Relaxed surfaces of HfIrBiSc3Sb3Pt3 (R3m)

Miller indices refer to the conventional cell with roughly a = 9.0 Å, c = 11.0 Å. A slab's termination, or an adsorbate's site, needn't be the most stable one. Unless it was free, the lattice is the bulk crystal's, which may come from another functional.

A (01-12) slab (3 Bi, 3 Hf, 3 Ir, 9 Pt, 9 Sb and 9 Sc atoms), relaxed in r2SCAN with the first 12 atoms held:
36
Lattice="6.3744 0 0 0 9.0209 0 0 0 26.3499" pbc="T T F"
Hf 6.358 0 12.036
Pt 4.805 2.193 12.031
Bi 3.148 4.51 12.004
Sc 6.356 4.51 12.016
Pt 4.805 6.828 12.031
Sb 3.151 0 12.056
Ir 1.508 0 14.197
Sc 3.152 2.246 14.277
Sb 6.368 2.231 14.285
Pt 1.525 4.51 14.346
Sc 3.152 6.775 14.277
Sb 6.368 6.79 14.285
Bi 3.06 0 7.255
Sb 3.054 4.51 7.361
Hf 6.357 4.51 7.632
Sc 6.262 0 7.654
Pt 4.791 2.329 7.711
Pt 4.791 6.692 7.711
Sc 3.157 2.261 9.738
Ir 1.456 4.51 9.719
Sc 3.157 6.76 9.738
Pt 1.529 0 9.828
Sb 0.035 2.267 9.805
Sb 0.035 6.754 9.805
Bi 3.169 0 16.501
Sc 6.348 0 16.548
Pt 4.767 2.32 16.513
Sb 3.169 4.51 16.534
Pt 4.767 6.701 16.513
Hf 6.365 4.51 16.589
Pt 1.414 0 18.627
Ir 1.514 4.51 18.552
Sc 3.025 2.282 18.682
Sc 3.025 6.739 18.682
Sb 6.193 2.292 18.989
Sb 6.193 6.729 18.989

A (11-20) slab (3 Bi, 3 Hf, 3 Ir, 9 Pt, 9 Sb and 9 Sc atoms), relaxed in r2SCAN:
36
Lattice="6.3744 0 0 -0.0173 9.0086 0 0 0 28.5133" pbc="T T F"
Sb 0.309 2.339 7.344
Pt 4.945 0.386 7.716
Sc 3.232 2.296 7.794
Bi 3.206 4.581 9.623
Sc 6.36 4.357 9.723
Sb 3.131 8.892 9.669
Hf 0.019 0.06 9.792
Ir 1.579 2.156 9.853
Pt 1.459 6.78 9.931
Pt 4.765 8.972 11.942
Sc 3.15 2.205 11.984
Sb 6.352 2.22 12.007
Sc 3.089 6.692 12.003
Sb 6.257 6.703 12.035
Pt 4.769 4.452 12.061
Pt 1.504 2.269 14.257
Sb 3.106 4.482 14.257
Hf 6.311 4.455 14.257
Ir 1.439 6.62 14.257
Bi 3.09 8.93 14.257
Sc 6.304 8.952 14.257
Sc 3.15 2.205 16.529
Sb 6.352 2.22 16.507
Pt 4.769 4.452 16.453
Sc 3.089 6.692 16.51
Sb 6.257 6.703 16.478
Pt 4.765 8.972 16.571
Pt 1.459 6.78 18.582
Hf 0.019 0.06 18.721
Ir 1.579 2.156 18.66
Sc 6.36 4.357 18.79
Sb 3.131 8.892 18.845
Bi 3.206 4.581 18.891
Sc 3.232 2.296 20.72
Pt 4.945 0.386 20.797
Sb 0.309 2.339 21.17

A (01-12) slab (3 Bi, 3 Hf, 3 Ir, 9 Pt, 9 Sb and 9 Sc atoms), relaxed in r2SCAN with the first 12 atoms held:
36
Lattice="6.3744 0 0 0 9.0209 0 0 0 26.3724" pbc="T T F"
Ir 1.517 4.51 12.004
Sb 0.002 2.279 12.092
Sc 3.16 2.264 12.084
Sb 0.002 6.742 12.092
Sc 3.16 6.757 12.084
Pt 1.534 0 12.153
Hf 6.358 0 14.348
Pt 4.805 2.193 14.343
Bi 3.148 4.51 14.316
Sc 6.356 4.51 14.327
Pt 4.805 6.828 14.343
Sb 3.151 0 14.368
Sb 6.218 2.214 7.387
Sb 6.218 6.807 7.387
Sc 3.043 2.214 7.68
Sc 3.043 6.807 7.68
Ir 1.507 0 7.805
Pt 1.497 4.51 7.758
Sc 0.026 0 9.782
Hf 6.366 4.51 9.801
Bi 3.219 0 9.869
Pt 4.783 2.331 9.86
Sb 3.17 4.51 9.856
Pt 4.783 6.69 9.86
Ir 1.48 0 16.511
Sb 0.03 2.228 16.573
Sc 3.151 2.229 16.624
Pt 1.493 4.51 16.644
Sb 0.03 6.793 16.573
Sc 3.151 6.792 16.624
Sc 6.273 0 18.709
Pt 4.784 2.354 18.665
Pt 4.784 6.667 18.665
Hf 6.33 4.51 18.751
Bi 3.061 0 19.069
Sb 3.042 4.51 19.071

A (10-11) slab (2 Bi, 2 Hf, 2 Ir, 6 Pt, 6 Sb and 6 Sc atoms), relaxed in r2SCAN with the first 10 atoms held:
24
Lattice="6.3744 0 0 -0.0087 6.3744 0 0 0 27.7488" pbc="T T F"
Bi 3.14 3.144 12.218
Sc 6.347 3.152 12.226
Sc 3.143 6.352 12.226
Sb 6.359 6.368 12.221
Pt 4.796 1.523 13.874
Pt 1.516 4.798 13.874
Sc 3.143 3.147 15.426
Sb 6.359 3.142 15.442
Hf 6.341 6.349 15.428
Sb 3.134 6.363 15.442
Pt 1.52 4.813 7.908
Sb 6.246 3.049 8.945
Sb 3.264 0.117 8.955
Hf 6.328 0.055 9.128
Sc 3.159 3.131 9.126
Ir 1.505 1.513 10.623
Pt 4.798 4.806 10.632
Ir 1.511 1.514 16.918
Pt 4.771 4.78 16.937
Sc 3.15 0.004 18.502
Sc 6.32 3.111 18.497
Sb 0.12 6.204 18.671
Bi 2.999 3.281 18.769
Pt 4.81 1.487 19.775

A (02-21) slab (3 Bi, 3 Hf, 3 Ir, 9 Pt, 9 Sb and 9 Sc atoms), relaxed in r2SCAN with the first 12 atoms held:
36
Lattice="9.0086 0 0 -4.4921 7.8088 0 0 0 24.2485" pbc="T T F"
Sc 2.236 1.323 11.197
Sc 6.74 1.312 11.182
Hf 0.001 5.21 11.198
Sc 4.485 5.211 11.197
Pt -2.197 3.948 12.091
Ir 2.159 3.962 12.081
Pt -0.001 7.744 12.091
Pt 8.996 0.008 12.193
Sb 0.015 2.624 13.027
Bi 4.468 2.627 13.026
Sb 2.25 6.487 13.027
Sb -2.255 6.515 13.067
Sc -0.018 2.625 7.63
Hf 4.515 2.599 7.617
Sc -2.235 6.503 7.613
Sc 2.232 6.516 7.63
Pt 2.313 1.344 8.357
Pt 4.505 5.134 8.357
Ir 6.651 1.364 8.478
Pt 0.004 5.208 8.466
Sb 4.503 0.007 9.334
Bi 8.984 0.014 9.313
Sb 6.756 3.902 9.334
Sb 2.255 3.906 9.377
Hf 8.989 0.011 14.9
Sc -2.245 3.924 14.915
Sc 2.221 3.926 14.92
Sc -0.005 7.798 14.915
Pt -0.011 2.55 15.74
Pt 2.301 6.547 15.74
Ir -2.344 6.567 15.733
Pt 4.491 2.613 15.847
Sb 2.255 1.283 16.563
Sb 6.733 1.316 16.602
Sb 4.529 5.214 16.563
Bi -0.044 5.236 16.738

A (0001) slab (3 Bi, 3 Hf, 3 Ir, 9 Pt, 9 Sb and 9 Sc atoms), relaxed in r2SCAN with the first 12 atoms held:
36
Lattice="9.0209 0 0 4.5104 7.8123 0 0 0 24.2275" pbc="T T F"
Sb 2.279 1.316 11.219
Sb 6.742 1.316 11.219
Sb 4.51 5.18 11.219
Bi 9.021 5.208 11.175
Ir 4.51 2.604 12.021
Pt 9.021 2.532 12.152
Pt 6.703 6.546 12.152
Pt 11.338 6.546 12.152
Sc 4.51 0.01 13.034
Sc 2.264 3.901 13.034
Sc 6.757 3.901 13.034
Hf 0 0 13.052
Bi 0 0 7.482
Sb 6.81 3.932 7.686
Sb 11.231 3.932 7.686
Sb 9.021 7.761 7.686
Ir 9.021 5.208 8.402
Pt 2.31 1.334 8.509
Pt 6.711 1.334 8.509
Pt 4.51 5.145 8.509
Hf 4.51 2.604 9.344
Sc 9.021 2.583 9.326
Sc 6.747 6.521 9.326
Sc 11.294 6.521 9.326
Bi 4.51 2.604 14.871
Sb 9.021 2.589 14.909
Sb 6.752 6.518 14.909
Sb 11.289 6.518 14.909
Ir 0 0 15.663
Pt 6.832 3.945 15.881
Pt 11.209 3.945 15.881
Pt 9.021 7.735 15.881
Sc 2.234 1.29 16.604
Sc 6.787 1.29 16.604
Sc 4.51 5.233 16.604
Hf 9.021 5.208 16.613

A (21-31) slab (4 Bi, 4 Hf, 4 Ir, 12 Pt, 12 Sb and 12 Sc atoms), relaxed in r2SCAN with the first 19 atoms held:
48
Lattice="6.3744 0 0 -0.026 14.2458 0 0 0 27.0918" pbc="T T F"
Ir 1.508 7.74 11.731
Pt 4.814 0.679 11.818
Sb 0.002 2.829 12.495
Sc 3.16 2.826 12.478
Bi 3.14 9.933 12.463
Sc 6.347 9.943 12.467
Pt 4.805 4.991 13.126
Pt 1.516 12.153 13.205
Sb 3.16 0.009 13.906
Sb -0.007 7.116 13.875
Sc 3.152 7.104 13.887
Hf 6.341 14.236 13.9
Ir 1.517 2.039 14.584
Pt 4.796 9.224 14.67
Bi 3.148 4.232 15.316
Sc 6.356 4.242 15.319
Sb -0.015 11.374 15.347
Sc 3.143 11.371 15.33
Pt 4.788 13.536 15.978
Pt 1.894 9.712 7.802
Sb 3.52 11.772 7.949
Hf 0.137 11.459 8.372
Ir 1.597 13.46 9.128
Pt 4.822 6.534 9.194
Bi 3.323 1.534 9.345
Sb 0.137 8.522 9.462
Sc 0.098 1.342 9.708
Sc 3.251 8.573 9.728
Pt 4.899 10.704 10.313
Pt 1.553 3.503 10.508
Sb 3.109 5.635 10.972
Sc 3.164 12.826 11.01
Hf -0.001 5.706 11.075
Sb -0.017 12.848 11.085
Pt 1.572 6.462 16.043
Sc 3.15 1.357 16.722
Sb 3.138 8.558 16.728
Hf 0.012 8.544 16.774
Sb 0.043 1.397 16.877
Pt 4.868 3.616 17.329
Ir 1.58 10.615 17.34
Sc 3.27 5.733 18.074
Sc 6.32 12.679 18.108
Bi 3.123 12.937 18.297
Sb 0.121 5.629 18.363
Pt 4.818 7.888 18.681
Sc 3.354 10.163 19.313
Sb 0.1 10.021 19.635

A (11-23) slab (4 Bi, 4 Hf, 4 Ir, 12 Pt, 12 Sb and 12 Sc atoms), relaxed in r2SCAN with the first 19 atoms held:
48
Lattice="6.3744 0 0 0.0087 14.2613 0 0 0 27.0828" pbc="T T F"
Pt 4.796 2.093 11.734
Pt 1.525 9.264 11.813
Bi 3.14 4.301 12.441
Sc 6.347 4.297 12.451
Sc 3.152 11.434 12.463
Sb 6.368 11.445 12.475
Ir 1.508 13.59 13.097
Pt 4.796 6.491 13.198
Sc 3.143 1.435 13.882
Sb 6.359 1.418 13.884
Sb 3.142 8.564 13.915
Hf 6.349 8.57 13.896
Pt 4.796 10.653 14.584
Pt 1.516 3.561 14.662
Sc 3.143 5.732 15.312
Sb 6.359 5.743 15.324
Bi 3.14 12.86 15.29
Sc 6.347 12.856 15.301
Ir 1.5 7.888 15.946
Pt 4.507 4.014 7.777
Sb 2.833 6.022 7.989
Hf 6.268 5.753 8.36
Pt 4.717 7.818 9.087
Pt 1.538 0.866 9.2
Bi 3.031 10.134 9.349
Sb 6.253 2.871 9.454
Sc 3.064 2.956 9.694
Sc 6.279 9.964 9.715
Ir 1.396 5.053 10.299
Pt 4.812 12.086 10.493
Sc 3.111 7.156 11.025
Sb 3.207 14.188 10.994
Hf 6.36 0.014 11.078
Sb 6.357 7.16 11.08
Pt 4.75 0.797 16.019
Sb 3.157 2.872 16.717
Sc 3.112 9.942 16.723
Hf 6.335 2.859 16.782
Sb 6.297 9.951 16.878
Pt 4.73 4.982 17.34
Pt 1.416 12.206 17.313
Sc 3.009 0.1 18.069
Sc 0.022 7.046 18.094
Bi 3.158 7.28 18.269
Sb 6.204 14.26 18.359
Ir 1.507 2.247 18.622
Sc 2.88 4.467 19.31
Sb 6.204 4.333 19.642

A (01-11) slab (5 Bi, 5 Hf, 5 Ir, 15 Pt, 15 Sb and 15 Sc atoms), relaxed in r2SCAN with the first 20 atoms held:
60
Lattice="9.0209 0 0 -4.5104 13.513 0 0 0 25.6345" pbc="T T F"
Ir 0 11.155 11.173
Pt 4.51 11.221 11.307
Sc 4.51 2.979 11.75
Hf 0 2.988 11.769
Sb -2.231 9.756 11.76
Sb 2.231 9.756 11.76
Pt 2.193 1.522 12.281
Pt 6.828 1.522 12.281
Sc 2.246 6.722 12.825
Sc 6.775 6.722 12.825
Bi 0 13.464 12.808
Sb 4.51 13.484 12.856
Ir 0 5.146 13.297
Pt 4.51 5.211 13.432
Sb 2.231 3.747 13.885
Sb 6.79 3.747 13.885
Sc 0 10.482 13.874
Hf 4.51 10.491 13.893
Pt -2.318 9.025 14.406
Pt 2.318 9.025 14.406
Hf 4.51 1.471 7.715
Sc 0 1.417 7.82
Pt 2.336 0.07 8.252
Pt 6.685 0.07 8.252
Bi 4.51 11.843 8.348
Sb 0 11.855 8.456
Sc 2.24 5.232 8.664
Sc 6.781 5.232 8.664
Ir 4.51 3.615 9.108
Pt 0 3.751 9.139
Sc 4.51 9.019 9.64
Hf 0 9.062 9.615
Sb 2.261 2.316 9.669
Sb 6.759 2.316 9.669
Pt -2.183 7.58 10.105
Pt 2.183 7.58 10.105
Bi 4.51 6.008 10.645
Sb 0 6.022 10.713
Sc -2.25 12.708 10.708
Sc 2.25 12.708 10.708
Bi 0 7.479 14.866
Sb 4.51 7.489 14.915
Sc 2.253 0.66 15.012
Sc 6.768 0.66 15.012
Ir 4.51 12.675 15.399
Pt 0 12.694 15.539
Sc 0 4.455 16.034
Hf 4.51 4.496 16.042
Sb -2.286 11.213 16.123
Sb 2.286 11.213 16.123
Pt 2.314 3.025 16.498
Pt 6.707 3.025 16.498
Bi 0 1.437 17.049
Sb 4.51 1.492 16.963
Sc -2.293 8.248 16.99
Sc 2.293 8.248 16.99
Ir 4.51 6.647 17.396
Pt 0 6.661 17.472
Sb 2.274 5.371 18.104
Sb 6.747 5.371 18.104

A (13-41) slab (5 Bi, 5 Hf, 5 Ir, 15 Pt, 15 Sb and 15 Sc atoms), relaxed in r2SCAN with the first 20 atoms held:
60
Lattice="9.0086 0 0 -4.4798 13.5232 0 0 0 25.6585" pbc="T T F"
Pt 4.516 9.709 11.176
Pt 0.011 9.75 11.294
Sb -2.243 8.244 11.735
Sc -0.019 1.505 11.752
Hf 4.506 1.503 11.753
Sb 2.262 8.26 11.78
Pt 2.308 0.046 12.268
Ir 6.663 0.062 12.263
Sc 2.248 5.277 12.819
Sc 6.752 5.271 12.802
Sb 0.04 12.041 12.809
Bi 4.492 12.043 12.808
Pt 4.504 3.699 13.302
Pt -0.001 3.741 13.42
Sb 6.754 2.234 13.861
Sb 2.25 2.25 13.906
Hf 0.014 9.017 13.879
Sc 4.497 9.019 13.878
Pt -2.184 7.56 14.395
Ir 2.171 7.576 14.389
Hf 4.555 13.409 7.749
Sc -0.012 13.392 7.825
Pt 2.357 12.027 8.248
Bi -0.018 10.326 8.324
Ir -2.333 12.104 8.292
Sb 4.565 10.311 8.376
Sc 2.268 3.74 8.648
Sc 6.734 3.748 8.66
Pt -0.002 2.197 9.007
Pt 4.508 2.247 9.125
Sc -0.005 7.531 9.639
Hf 4.52 7.54 9.623
Sb 2.248 0.804 9.661
Sb 6.757 0.777 9.677
Pt 2.329 6.094 10.098
Ir 6.655 6.07 10.201
Sb 4.513 4.542 10.649
Bi -0.014 4.552 10.639
Sc -2.235 11.269 10.683
Sc 2.246 11.259 10.706
Sb 0.031 6.066 14.869
Bi 4.476 6.067 14.86
Sc -2.224 12.716 14.99
Sc 2.243 12.723 15.002
Pt 0.01 11.213 15.403
Pt 4.517 11.252 15.514
Hf -0.006 3.017 16.033
Sc 4.505 2.995 16.026
Sb -2.256 9.729 16.143
Sb 2.277 9.722 16.11
Ir 2.157 1.569 16.472
Pt 6.809 1.552 16.494
Sb 0.03 0.041 16.912
Sc -2.25 6.791 16.975
Sc 2.236 6.829 16.958
Bi 4.459 0.039 17.067
Pt 4.514 5.193 17.448
Pt -0.012 5.25 17.383
Sb 2.246 3.846 18.015
Sb 6.766 3.872 18.127
